Relaxed surfaces of Ti3O2 (R-3c)

Miller indices refer to the conventional cell with roughly a = 5.1 Å, c = 14.9 Å. A slab's termination, or an adsorbate's site, needn't be the most stable one. Unless it was free, the lattice is the bulk crystal's, which may come from another functional.

A (11-23) slab (16 O and 24 Ti atoms), relaxed in RPBE:
40
Lattice="5.8316 0 0 2.2851 8.6447 0 0 0 23.819" pbc="T T F"
O 7.276 5.747 7.476
O 2.779 2.387 8.254
Ti 5.579 6.309 8.29
O 4.379 8.043 8.292
Ti 3.89 0.451 8.526
Ti 4.61 3.324 8.503
Ti 1.71 4.162 8.629
Ti 2.501 7.009 8.577
Ti 1.021 1.265 8.738
O 5.688 4.659 9.585
O 5.034 1.718 9.71
Ti 3.879 5.153 10.54
Ti 3.083 2.262 10.568
Ti 4.615 8.035 10.553
O 2.73 6.97 10.671
O 2.083 4.1 10.761
Ti 6.763 5.924 10.921
Ti 5.282 0.14 11.003
Ti 6.041 3.043 10.971
O 3.361 0.643 11.892
O 4.994 6.397 11.927
Ti 2.313 3.997 12.848
Ti 3.073 6.9 12.816
Ti 1.592 1.117 12.898
O 5.624 0.071 13.148
O 6.272 2.941 13.058
Ti 4.476 1.888 13.279
Ti 5.272 4.779 13.251
Ti 6.024 7.65 13.266
O 3.32 5.322 14.109
O 2.667 2.381 14.234
Ti 7.334 5.776 15.081
Ti 0.022 0.032 15.242
Ti 0.812 2.878 15.19
Ti 3.745 3.717 15.316
Ti 4.464 6.589 15.293
Ti 2.775 0.731 15.529
O 6.261 7.642 15.527
O 5.575 4.654 15.565
O 1.079 1.294 16.343

A (11-23) slab with H added as an adsorbate (1 H, 32 O and 48 Ti atoms), relaxed in RPBE with the first 42 atoms held:
81
Lattice="-3.5465 8.6447 0 -11.6631 0 0 0 0 23.819" pbc="T T F"
O -10.219 5.747 6.226
O -4.388 5.747 6.226
O -8.884 2.387 7.004
O -3.053 2.387 7.004
Ti -11.916 6.309 7.04
Ti -6.084 6.309 7.04
O -13.116 8.043 7.042
O -7.284 8.043 7.042
Ti -7.773 0.451 7.276
Ti -1.941 0.451 7.276
Ti -12.885 3.324 7.253
Ti -7.053 3.324 7.253
Ti -9.162 7.009 7.327
Ti -3.331 7.009 7.327
Ti -9.953 4.162 7.379
Ti -4.121 4.162 7.379
Ti -10.643 1.265 7.488
Ti -4.811 1.265 7.488
O -11.807 4.659 8.335
O -5.975 4.659 8.335
O -6.629 1.718 8.46
O -0.798 1.718 8.46
Ti -8.58 2.262 9.318
Ti -2.749 2.262 9.318
Ti -13.616 5.153 9.29
Ti -7.784 5.153 9.29
Ti -12.879 8.035 9.303
Ti -7.048 8.035 9.303
O -8.933 6.97 9.421
O -3.101 6.97 9.421
O -9.58 4.1 9.511
O -3.749 4.1 9.511
Ti -11.454 3.043 9.721
Ti -5.622 3.043 9.721
Ti -10.732 5.924 9.671
Ti -4.9 5.924 9.671
Ti -6.382 0.14 9.753
Ti -0.55 0.14 9.753
O -8.302 0.643 10.642
O -2.471 0.643 10.642
O -12.501 6.397 10.677
O -6.669 6.397 10.677
Ti -4.241 1.118 11.642
Ti -9.35 4.009 11.593
Ti -3.511 4.001 11.594
Ti -14.421 6.91 11.567
Ti -8.585 6.895 11.567
Ti -10.068 1.119 11.654
O -11.231 2.939 11.802
O -5.39 2.944 11.806
O -6.037 0.067 11.896
O -0.209 0.076 11.897
Ti -7.192 1.887 12.022
Ti -1.367 1.887 12.026
Ti -12.221 4.782 12.003
Ti -6.4 4.773 12.007
Ti -5.64 7.646 12.018
Ti -11.47 7.654 12.019
O -8.342 5.305 12.878
O -2.507 5.334 12.857
O -9.008 2.398 12.973
O -3.169 2.378 12.985
Ti -10.166 5.77 13.828
Ti -4.329 5.781 13.821
Ti -10.898 2.877 13.919
Ti -5.007 2.875 13.928
Ti -11.622 0.037 14.002
Ti -5.8 0.015 13.984
Ti -7.204 6.583 14.044
Ti -7.92 3.66 14.122
Ti -2.103 3.731 14.062
Ti -13.033 6.603 14.056
Ti -3.059 0.723 14.274
Ti -8.842 0.781 14.278
O -6.094 4.642 14.295
O -11.928 4.667 14.315
O -5.402 7.636 14.276
O -11.227 7.654 14.267
O -10.661 1.34 15.064
O -4.769 1.301 15.083
H -8.064 2.188 15.339

A (11-23) slab with H added as an adsorbate (1 H, 32 O and 48 Ti atoms), relaxed in RPBE with the first 42 atoms held:
81
Lattice="-3.5465 8.6447 0 -11.6631 0 0 0 0 23.819" pbc="T T F"
O -10.219 5.747 6.226
O -4.388 5.747 6.226
O -8.884 2.387 7.004
O -3.053 2.387 7.004
Ti -11.916 6.309 7.04
Ti -6.084 6.309 7.04
O -13.116 8.043 7.042
O -7.284 8.043 7.042
Ti -7.773 0.451 7.276
Ti -1.941 0.451 7.276
Ti -12.885 3.324 7.253
Ti -7.053 3.324 7.253
Ti -9.162 7.009 7.327
Ti -3.331 7.009 7.327
Ti -9.953 4.162 7.379
Ti -4.121 4.162 7.379
Ti -10.643 1.265 7.488
Ti -4.811 1.265 7.488
O -11.807 4.659 8.335
O -5.975 4.659 8.335
O -6.629 1.718 8.46
O -0.798 1.718 8.46
Ti -8.58 2.262 9.318
Ti -2.749 2.262 9.318
Ti -13.616 5.153 9.29
Ti -7.784 5.153 9.29
Ti -12.879 8.035 9.303
Ti -7.048 8.035 9.303
O -8.933 6.97 9.421
O -3.101 6.97 9.421
O -9.58 4.1 9.511
O -3.749 4.1 9.511
Ti -11.454 3.043 9.721
Ti -5.622 3.043 9.721
Ti -10.732 5.924 9.671
Ti -4.9 5.924 9.671
Ti -6.382 0.14 9.753
Ti -0.55 0.14 9.753
O -8.302 0.643 10.642
O -2.471 0.643 10.642
O -12.501 6.397 10.677
O -6.669 6.397 10.677
Ti -10.073 1.118 11.647
Ti -9.353 3.995 11.597
Ti -3.527 4.01 11.601
Ti -14.42 6.898 11.559
Ti -8.589 6.904 11.565
Ti -4.235 1.119 11.65
O -11.224 2.942 11.81
O -5.395 2.943 11.807
O -6.035 0.073 11.896
O -0.209 0.074 11.912
Ti -7.188 1.887 12.026
Ti -1.357 1.889 12.019
Ti -12.228 4.783 12.009
Ti -6.401 4.776 11.997
Ti -5.634 7.642 12.022
Ti -11.464 7.65 12.012
O -8.346 5.321 12.852
O -2.511 5.321 12.878
O -8.996 2.378 12.99
O -3.166 2.392 12.979
Ti -10.161 5.773 13.821
Ti -10.843 2.852 13.944
Ti -5.016 2.886 13.938
Ti -4.323 5.773 13.869
Ti -11.619 -0.001 13.993
Ti -5.814 0.04 13.994
Ti -7.209 6.594 14.031
Ti -7.917 3.722 14.06
Ti -2.066 3.696 14.059
Ti -13.021 6.597 14.073
Ti -8.878 0.717 14.269
Ti -3.053 0.752 14.279
O -11.924 4.642 14.318
O -6.081 4.66 14.311
O -11.227 7.63 14.272
O -5.446 7.667 14.265
H -3.059 6.872 14.907
O -10.561 1.298 15.101
O -4.753 1.294 15.092

A (11-23) slab with H added as an adsorbate (1 H, 32 O and 48 Ti atoms), relaxed in RPBE with the first 42 atoms held:
81
Lattice="-3.5465 8.6447 0 -11.6631 0 0 0 0 23.819" pbc="T T F"
O -10.219 5.747 6.226
O -4.388 5.747 6.226
O -8.884 2.387 7.004
O -3.053 2.387 7.004
Ti -11.916 6.309 7.04
Ti -6.084 6.309 7.04
O -13.116 8.043 7.042
O -7.284 8.043 7.042
Ti -7.773 0.451 7.276
Ti -1.941 0.451 7.276
Ti -12.885 3.324 7.253
Ti -7.053 3.324 7.253
Ti -9.162 7.009 7.327
Ti -3.331 7.009 7.327
Ti -9.953 4.162 7.379
Ti -4.121 4.162 7.379
Ti -10.643 1.265 7.488
Ti -4.811 1.265 7.488
O -11.807 4.659 8.335
O -5.975 4.659 8.335
O -6.629 1.718 8.46
O -0.798 1.718 8.46
Ti -8.58 2.262 9.318
Ti -2.749 2.262 9.318
Ti -13.616 5.153 9.29
Ti -7.784 5.153 9.29
Ti -12.879 8.035 9.303
Ti -7.048 8.035 9.303
O -8.933 6.97 9.421
O -3.101 6.97 9.421
O -9.58 4.1 9.511
O -3.749 4.1 9.511
Ti -11.454 3.043 9.721
Ti -5.622 3.043 9.721
Ti -10.732 5.924 9.671
Ti -4.9 5.924 9.671
Ti -6.382 0.14 9.753
Ti -0.55 0.14 9.753
O -8.302 0.643 10.642
O -2.471 0.643 10.642
O -12.501 6.397 10.677
O -6.669 6.397 10.677
Ti -10.069 1.126 11.644
Ti -9.347 4 11.597
Ti -3.539 3.998 11.59
Ti -14.421 6.913 11.565
Ti -8.591 6.904 11.564
Ti -4.235 1.113 11.654
O -11.224 2.946 11.805
O -5.393 2.938 11.807
O -6.04 0.074 11.898
O -0.204 0.075 11.893
Ti -7.19 1.886 12.028
Ti -1.355 1.885 12.028
Ti -12.222 4.778 12.013
Ti -6.398 4.775 12.001
Ti -5.634 7.647 12.02
Ti -11.471 7.651 12.015
O -2.506 5.313 12.8
O -8.338 5.327 12.858
O -8.997 2.379 12.99
O -3.155 2.399 12.996
Ti -10.159 5.78 13.818
Ti -4.296 5.767 13.847
Ti -10.857 2.88 13.936
Ti -5.018 2.873 13.935
Ti -5.816 0.038 13.995
Ti -11.65 0.052 13.983
Ti -7.185 6.589 14.04
Ti -7.915 3.716 14.06
Ti -2.113 3.748 14.087
Ti -13.033 6.534 14.117
Ti -8.902 0.7 14.263
Ti -3.054 0.734 14.278
O -11.89 4.64 14.326
O -6.079 4.651 14.306
O -11.258 7.625 14.268
O -5.394 7.651 14.281
O -10.592 1.297 15.087
O -4.752 1.295 15.092
H -2.736 5.484 15.129

A (11-23) slab with OH added as an adsorbate (1 H, 33 O and 48 Ti atoms), relaxed in RPBE with the first 42 atoms held:
82
Lattice="-3.5465 8.6447 0 -11.6631 0 0 0 0 23.819" pbc="T T F"
O -10.219 5.747 6.226
O -4.388 5.747 6.226
O -8.884 2.387 7.004
O -3.053 2.387 7.004
Ti -11.916 6.309 7.04
Ti -6.084 6.309 7.04
O -13.116 8.043 7.042
O -7.284 8.043 7.042
Ti -7.773 0.451 7.276
Ti -1.941 0.451 7.276
Ti -12.885 3.324 7.253
Ti -7.053 3.324 7.253
Ti -9.162 7.009 7.327
Ti -3.331 7.009 7.327
Ti -9.953 4.162 7.379
Ti -4.121 4.162 7.379
Ti -10.643 1.265 7.488
Ti -4.811 1.265 7.488
O -11.807 4.659 8.335
O -5.975 4.659 8.335
O -6.629 1.718 8.46
O -0.798 1.718 8.46
Ti -8.58 2.262 9.318
Ti -2.749 2.262 9.318
Ti -13.616 5.153 9.29
Ti -7.784 5.153 9.29
Ti -12.879 8.035 9.303
Ti -7.048 8.035 9.303
O -8.933 6.97 9.421
O -3.101 6.97 9.421
O -9.58 4.1 9.511
O -3.749 4.1 9.511
Ti -11.454 3.043 9.721
Ti -5.622 3.043 9.721
Ti -10.732 5.924 9.671
Ti -4.9 5.924 9.671
Ti -6.382 0.14 9.753
Ti -0.55 0.14 9.753
O -8.302 0.643 10.642
O -2.471 0.643 10.642
O -12.501 6.397 10.677
O -6.669 6.397 10.677
Ti -4.244 1.119 11.638
Ti -9.351 4.008 11.589
Ti -3.51 4.005 11.592
Ti -14.421 6.912 11.565
Ti -8.58 6.886 11.572
Ti -10.067 1.113 11.661
O -11.23 2.936 11.791
O -5.394 2.949 11.806
O -6.039 0.062 11.895
O -0.207 0.079 11.9
Ti -7.196 1.885 12.037
Ti -1.371 1.888 12.02
Ti -12.221 4.784 12
Ti -6.405 4.774 12.011
Ti -5.637 7.647 12.017
Ti -11.467 7.655 12.016
O -8.337 5.285 12.887
O -2.508 5.338 12.854
O -9.006 2.411 13.007
O -3.171 2.378 12.979
Ti -10.16 5.757 13.837
Ti -4.326 5.796 13.818
Ti -10.924 2.878 13.887
Ti -5.004 2.881 13.917
Ti -11.604 0.048 14.006
Ti -5.776 0 13.974
Ti -7.203 6.587 14.046
Ti -2.11 3.732 14.058
Ti -13.038 6.599 14.062
Ti -7.927 3.671 14.199
Ti -3.055 0.729 14.271
Ti -8.84 0.751 14.279
O -11.935 4.669 14.316
O -6.093 4.657 14.291
O -5.403 7.644 14.273
O -11.224 7.651 14.263
O -4.783 1.304 15.071
O -10.652 1.378 15.074
O -8.073 2.286 15.654
H -8.732 2.49 16.342

A (11-23) slab with OH added as an adsorbate (1 H, 33 O and 48 Ti atoms), relaxed in RPBE with the first 42 atoms held:
82
Lattice="-3.5465 8.6447 0 -11.6631 0 0 0 0 23.819" pbc="T T F"
O -10.219 5.747 6.226
O -4.388 5.747 6.226
O -8.884 2.387 7.004
O -3.053 2.387 7.004
Ti -11.916 6.309 7.04
Ti -6.084 6.309 7.04
O -13.116 8.043 7.042
O -7.284 8.043 7.042
Ti -7.773 0.451 7.276
Ti -1.941 0.451 7.276
Ti -12.885 3.324 7.253
Ti -7.053 3.324 7.253
Ti -9.162 7.009 7.327
Ti -3.331 7.009 7.327
Ti -9.953 4.162 7.379
Ti -4.121 4.162 7.379
Ti -10.643 1.265 7.488
Ti -4.811 1.265 7.488
O -11.807 4.659 8.335
O -5.975 4.659 8.335
O -6.629 1.718 8.46
O -0.798 1.718 8.46
Ti -8.58 2.262 9.318
Ti -2.749 2.262 9.318
Ti -13.616 5.153 9.29
Ti -7.784 5.153 9.29
Ti -12.879 8.035 9.303
Ti -7.048 8.035 9.303
O -8.933 6.97 9.421
O -3.101 6.97 9.421
O -9.58 4.1 9.511
O -3.749 4.1 9.511
Ti -11.454 3.043 9.721
Ti -5.622 3.043 9.721
Ti -10.732 5.924 9.671
Ti -4.9 5.924 9.671
Ti -6.382 0.14 9.753
Ti -0.55 0.14 9.753
O -8.302 0.643 10.642
O -2.471 0.643 10.642
O -12.501 6.397 10.677
O -6.669 6.397 10.677
Ti -10.069 1.116 11.646
Ti -4.239 1.125 11.64
Ti -9.369 4.002 11.592
Ti -3.508 4.002 11.594
Ti -14.418 6.907 11.562
Ti -8.588 6.904 11.578
O -11.229 2.939 11.799
O -5.387 2.952 11.798
O -6.035 0.07 11.881
O -0.207 0.076 11.889
Ti -7.181 1.886 12.024
Ti -1.363 1.884 12.026
Ti -12.223 4.776 12.001
Ti -6.399 4.776 12.029
Ti -11.47 7.651 12.02
Ti -5.636 7.65 12.007
O -8.357 5.307 12.857
O -2.495 5.331 12.852
O -8.991 2.399 12.977
O -3.162 2.378 12.984
Ti -10.158 5.761 13.841
Ti -4.312 5.773 13.813
Ti -10.868 2.859 13.922
Ti -5.017 2.888 13.923
Ti -11.661 0.04 13.984
Ti -5.841 0.086 13.962
Ti -13.013 6.594 14.04
Ti -7.961 3.705 14.111
Ti -2.086 3.719 14.062
Ti -7.176 6.58 14.127
Ti -3.064 0.718 14.266
Ti -8.889 0.756 14.284
O -6.002 4.623 14.32
O -11.915 4.651 14.321
O -5.424 7.625 14.267
O -11.235 7.67 14.304
O -10.6 1.289 15.088
O -4.77 1.3 15.077
O -8.48 5.449 15.364
H -8.561 5.501 16.327
